Relaxed surfaces of V2CdMg3F12 (Cmm2)

Miller indices refer to the conventional cell with roughly a = 6.8 Å, b = 6.8 Å, c = 9.6 Å. A slab's termination, or an adsorbate's site, needn't be the most stable one. Unless it was free, the lattice is the bulk crystal's, which may come from another functional.

A (100) slab (4 Cd, 48 F, 12 Mg and 8 V atoms, net moment 24 μB), relaxed in r2SCAN+U:
72
Lattice="6.7335 0 0 0 9.5778 0 0 0 27.3943" pbc="T T F"
F 0 6.409 7.324
F 0 0.064 7.357
F 0 3.104 7.365
Mg 0 8.041 8.397
Mg 0 1.588 8.527
F 2.099 4.591 8.545
F 4.635 4.591 8.545
V 0 4.738 8.522
F 2.031 8.094 8.492
F 4.702 8.094 8.492
F 2.076 1.683 8.616
F 4.658 1.683 8.616
Cd 3.367 6.37 8.603
V 3.367 0.077 8.705
Mg 3.367 3.134 8.876
F 0 6.512 9.768
F 0 0.022 9.874
F 0 3.089 9.966
F 3.367 0.048 10.751
F 3.367 3.097 10.785
F 3.367 6.434 10.8
Cd 0 6.391 11.918
V 0 0.059 11.952
F 1.365 1.645 12.006
F 5.369 1.645 12.006
Mg 0 3.112 11.954
F 1.317 4.603 12.022
F 5.416 4.603 12.022
F 1.418 8.107 11.99
Mg 3.367 8.05 12.047
F 5.316 8.107 11.99
Mg 3.367 1.581 12.104
V 3.367 4.736 12.097
F 3.367 0.024 13.328
F 3.367 6.472 13.28
F 3.367 3.087 13.41
F 0 3.087 13.984
F 0 0.024 14.066
F 0 6.472 14.115
Mg 0 1.581 15.29
V 0 4.736 15.297
Mg 0 8.05 15.347
V 3.367 0.059 15.443
F 2.002 1.645 15.388
F 4.731 1.645 15.388
Mg 3.367 3.112 15.44
F 2.05 4.603 15.372
F 4.684 4.603 15.372
F 1.949 8.107 15.405
F 4.785 8.107 15.405
Cd 3.367 6.391 15.477
F 0 0.048 16.644
F 0 3.097 16.61
F 0 6.434 16.594
F 3.367 3.089 17.428
F 3.367 0.022 17.521
F 3.367 6.512 17.627
Mg 0 3.134 18.518
V 0 0.077 18.689
F 1.291 1.683 18.778
F 5.443 1.683 18.778
F 1.268 4.591 18.849
F 5.465 4.591 18.849
Cd 0 6.37 18.791
Mg 3.367 1.588 18.867
V 3.367 4.738 18.872
F 1.336 8.094 18.903
F 5.398 8.094 18.903
Mg 3.367 8.041 18.998
F 3.367 0.064 20.037
F 3.367 3.104 20.029
F 3.367 6.409 20.07

A (201) slab (4 Cd, 48 F, 12 Mg and 8 V atoms, net moment 22 μB), relaxed in r2SCAN+U with the first 26 atoms held:
72
Lattice="6.7335 0 0 3.3668 10.1568 0 0 0 27.613" pbc="T T F"
V 3.367 1.192 11.684
F 3.367 7.93 11.764
Mg 6.734 2.632 12.192
F 2.01 2.686 12.211
F 4.724 2.686 12.211
Mg 3.367 4.06 12.696
F 6.734 7.613 12.663
F 6.734 0.743 12.885
F 2.053 5.457 13.189
F 4.68 5.457 13.189
V 6.734 5.568 13.229
F 3.367 0.471 13.655
Cd 3.367 7.146 13.785
F 6.734 3.588 13.958
Mg 6.734 8.735 14.346
F 4.774 8.774 14.36
F 8.693 8.774 14.36
F 3.367 3.36 14.605
V 6.734 0.067 14.872
F 6.734 6.805 14.952
Mg 3.367 1.507 15.38
F 1.357 1.561 15.399
F 5.376 1.561 15.399
Mg 6.734 2.935 15.884
F 3.367 6.488 15.851
F 6.734 9.775 16.072
Cd 3.367 9.204 7.219
F 3.367 2.724 7.349
F 1.375 0.899 7.855
F 5.358 0.899 7.855
Mg 3.367 0.967 8.092
F 3.367 5.665 8.324
V 6.734 2.257 8.509
F 6.734 9.273 8.526
Mg 3.367 3.841 8.915
F 1.291 3.844 8.96
F 5.443 3.844 8.96
F 3.367 8.747 9.435
Mg 6.734 5.132 9.689
F 3.367 1.971 9.774
F 5.442 6.569 9.963
F 8.025 6.569 9.963
V 3.367 6.704 10.031
F 6.734 1.608 10.451
Cd 6.734 8.32 10.476
F 3.367 4.717 10.773
Mg 3.367 9.839 11.137
F 5.325 9.908 11.165
F 8.143 9.908 11.165
F 6.734 4.449 11.463
F 5.41 4.325 16.353
F 8.057 4.325 16.353
V 3.367 4.486 16.421
F 3.367 9.475 16.814
F 3.367 2.5 17.09
Cd 6.734 5.974 17.066
F 5.367 7.636 17.586
F 8.1 7.636 17.586
Mg 3.367 7.48 17.667
F 6.734 2.173 17.762
V 6.734 9.124 18.004
F 3.367 5.567 18.108
Mg 6.734 0.232 18.597
F 2.071 0.447 18.625
F 4.663 0.447 18.625
Mg 3.367 1.975 18.936
F 6.734 4.932 19.002
F 3.367 8.6 19.221
V 6.734 3.107 19.524
F 1.929 3.032 19.642
F 4.804 3.032 19.642
F 6.734 1.322 20.215

A (010) slab (4 Cd, 48 F, 12 Mg and 8 V atoms, net moment 24 μB), relaxed in r2SCAN+U:
72
Lattice="6.7605 0 0 0 9.5778 0 0 0 27.4744" pbc="T T F"
F 0 4.546 7.278
F 0 8.175 7.26
F 0 1.631 7.404
Cd 0 6.368 8.365
F 2.153 0.037 8.633
F 4.607 0.037 8.633
V 0 0.061 8.636
Mg 0 3.129 8.557
F 2.111 3.092 8.617
F 4.65 3.092 8.617
F 2.199 6.488 8.639
F 4.562 6.488 8.639
V 3.38 4.756 8.728
Mg 3.38 1.592 8.867
Mg 3.38 8.067 8.855
F 0 4.633 9.908
F 0 1.693 10.024
F 0 8.025 10.017
F 3.38 1.644 10.787
F 3.38 4.6 10.751
F 3.38 8.102 10.757
F 1.284 0.044 12.034
F 5.476 0.044 12.034
Mg 0 1.603 11.994
F 1.359 3.096 12.025
F 5.402 3.096 12.025
V 0 4.714 11.958
F 1.224 6.439 12.041
F 5.536 6.439 12.041
Mg 0 8.053 11.953
Mg 3.38 3.126 12.114
V 3.38 0.064 12.153
Cd 3.38 6.366 12.176
F 3.38 4.573 13.44
F 3.38 1.671 13.468
F 3.38 8.106 13.544
F 0 8.106 13.931
F 0 1.671 14.007
F 0 4.573 14.034
V 0 0.064 15.322
Cd 0 6.366 15.299
F 2.096 0.044 15.44
F 4.665 0.044 15.44
Mg 0 3.126 15.36
F 2.021 3.096 15.449
F 4.739 3.096 15.449
F 2.156 6.439 15.433
F 4.604 6.439 15.433
Mg 3.38 1.603 15.481
V 3.38 4.714 15.516
Mg 3.38 8.053 15.522
F 0 1.644 16.687
F 0 4.6 16.723
F 0 8.102 16.718
F 3.38 1.693 17.45
F 3.38 8.025 17.458
F 3.38 4.633 17.566
Mg 0 1.592 18.608
Mg 0 8.067 18.62
V 0 4.756 18.747
F 1.227 0.037 18.841
F 5.533 0.037 18.841
V 3.38 0.061 18.838
F 1.182 6.488 18.835
F 5.579 6.488 18.835
F 1.27 3.092 18.857
Mg 3.38 3.129 18.917
F 5.491 3.092 18.857
Cd 3.38 6.368 19.11
F 3.38 1.631 20.071
F 3.38 4.546 20.196
F 3.38 8.175 20.215

A (110) slab (3 Cd, 36 F, 9 Mg and 6 V atoms, net moment 18 μB), relaxed in r2SCAN+U with the first 24 atoms held:
54
Lattice="4.7709 0 0 0 9.5778 0 0 0 28.4344" pbc="T T F"
F 3.844 4.594 11.546
F 3.813 1.655 11.577
F 3.778 8.111 11.613
F 1.487 0.048 12.097
F 1.441 3.087 12.051
F 1.535 6.452 12.145
Mg 2.395 1.598 13.001
V 2.395 4.712 13.001
Mg 2.395 8.07 13.001
F 3.303 0.048 13.906
F 3.255 6.452 13.858
F 3.349 3.087 13.952
F 0.977 1.655 14.425
F 1.012 8.111 14.39
F 0.946 4.594 14.456
V 0.019 0.071 15.387
Mg 0.019 3.113 15.387
Cd 0.019 6.385 15.387
F 3.832 1.655 16.348
F 3.863 4.594 16.317
F 3.797 8.111 16.384
F 1.46 3.087 16.822
F 1.506 0.048 16.868
F 1.554 6.452 16.916
F 1.715 0.049 7.275
F 1.753 3.104 7.269
F 1.556 6.436 7.339
V 2.4 4.772 8.189
Mg 2.243 8.047 8.197
Mg 2.317 1.579 8.286
F 3.325 6.539 8.992
F 3.367 0.023 9.088
F 3.438 3.088 9.132
F 0.978 1.65 9.697
F 1.021 4.595 9.701
F 1.012 8.114 9.671
V 4.766 0.066 10.63
Mg 0.017 3.122 10.616
Cd 4.765 6.376 10.604
Mg 2.412 1.591 17.743
V 2.409 4.733 17.771
Mg 2.431 8.041 17.796
F 3.331 6.434 18.634
F 3.349 0.042 18.666
F 3.359 3.094 18.657
F 1.05 1.706 19.185
F 1.094 8.028 19.236
F 1.033 4.625 19.303
V 0.075 0.076 20.11
Mg 4.695 3.143 20.056
Cd 4.767 6.356 20.329
F 4.127 1.659 21.089
F 4.045 4.552 21.166
F 4.114 8.154 21.229
